Relaxed surfaces of NaNO2 (Imm2)

Miller indices refer to the conventional cell with roughly a = 3.5 Å, b = 5.4 Å, c = 5.5 Å. A slab's termination, or an adsorbate's site, needn't be the most stable one. Unless it was free, the lattice is the bulk crystal's, which may come from another functional.

A (110) slab (5 N, 5 Na and 10 O atoms), relaxed in r2SCAN+rVV10:
20
Lattice="4.2007 0 0 0.6352 4.1524 0 0 0 27.5131" pbc="T T F"
O 4.17 3.534 7.473
N 3.754 0.505 7.97
Na 2.127 2.482 8.032
O 0.7 0.632 8.491
O 2.754 2.358 10.329
Na 0.699 1.232 10.857
N 2.992 3.462 10.882
O 4.118 3.529 11.435
O 1.365 1.171 13.189
Na 3.507 0.044 13.757
N 1.596 2.269 13.757
O 2.716 2.332 14.324
O 4.805 4.119 16.078
N 0.206 1.07 16.631
Na 2.757 2.999 16.656
O 1.333 1.138 17.184
O 3.35 2.907 19.022
Na 1.305 1.777 19.481
N 3.649 4.021 19.543
O 4.793 4.068 20.04

A (100) slab (7 N, 7 Na and 14 O atoms), relaxed in r2SCAN+rVV10:
28
Lattice="5.3744 0 0 0 5.4731 0 0 0 25.1008" pbc="T T F"
O 1.058 0 7.36
O 4.316 0 7.36
N 0 0.674 7.365
Na 0 3.274 7.562
Na 2.687 0.472 9.014
O 1.633 2.726 9.147
O 3.741 2.726 9.147
N 2.687 3.41 9.147
N 0 0.674 10.824
O 1.057 5.466 10.816
O 4.318 5.466 10.816
Na 0 3.215 10.868
Na 2.687 0.476 12.55
O 1.632 2.728 12.55
O 3.742 2.728 12.55
N 2.687 3.411 12.55
Na 0 3.215 14.232
N 0 0.674 14.277
O 1.057 5.466 14.285
O 4.318 5.466 14.285
O 1.633 2.726 15.954
O 3.741 2.726 15.954
N 2.687 3.41 15.954
Na 2.687 0.472 16.087
Na 0 3.274 17.539
O 1.058 0 17.741
O 4.316 0 17.741
N 0 0.674 17.735
